Ag2In2STeSe2 (C2)

Ag2In2STeSe2 was derived from Ag2In2STe3 (C2; itself a constructed crystal) by replacing 66.7% of the Te by Se in an ordered pattern.

HSE06: hybrid DFT, gave the structure
r2SCAN: meta-GGA DFT, relaxed for itself
PET-OMat-S: machine-learned potential, relaxed for itself

Computing times, on virtual CPUs of a shared AMD EPYC server
Method | k-points | One run
HSE06 | 3×3×3 | 1.8 min on 1 CPU
r2SCAN | 5×5×5 | 2.2 min on 1 CPU
PET-OMat-S | n/a | under 1 s on 1 CPU
One run is the wall time to compute the 8-atom cell from scratch, at fixed geometry with those k-points, plus any analysis of its bands, orbitals and charges, which differs between methods. Semilocal runs correct the energies, forces and stresses of HSE06 for a coarse k-mesh, and a single run's time leaves them out.

Spin-orbit coupling is left out of the properties listed below, though the crystal holds Te. The formation energy's elemental references include the S8 molecule. The HSE06 k-mesh is coarse, which can put its gap about 0.05 eV off.

Monoclinic, C2 (No. 5), with a = 13.358 Å, b = 6.188 Å, c = 6.210 Å, β = 116.5°
S 2b (0, 0.244, 1/2)
Ag 4c (0.3752, 0.497, 0.153)
In 4c (0.1267, 0.465, 0.388)
Te 2a (0, 0.730, 0)
Se 4c (0.2488, 0.220, 0.258)

Band gap (eV): HSE06 gives 1.05, r2SCAN gives 0.52
Formation energy (eV/atom): HSE06 gives −0.511, r2SCAN gives −0.501, PET-OMat-S gives −0.392
Volume per atom (Å³): HSE06 gives 28.72, r2SCAN gives 28.51, PET-OMat-S gives 29.36
Bulk modulus (GPa): HSE06 gives 47, r2SCAN gives 48, PET-OMat-S gives 42
Harmonic-mean electron mass (m_e): r2SCAN gives 0.078
Harmonic-mean hole mass (m_e): r2SCAN gives 0.19

In HSE06 the gap is direct. PBEsol in a DFT program disagrees on the band gap, giving 0.00 eV.

At 0 K, PBEsol in a DFT program finds no imaginary vibration at the zone centre. Its HSE06 energy of mixing from Ag2In2STe3 and Ag2In2SSe3 in the C2 structure is +4 meV/atom.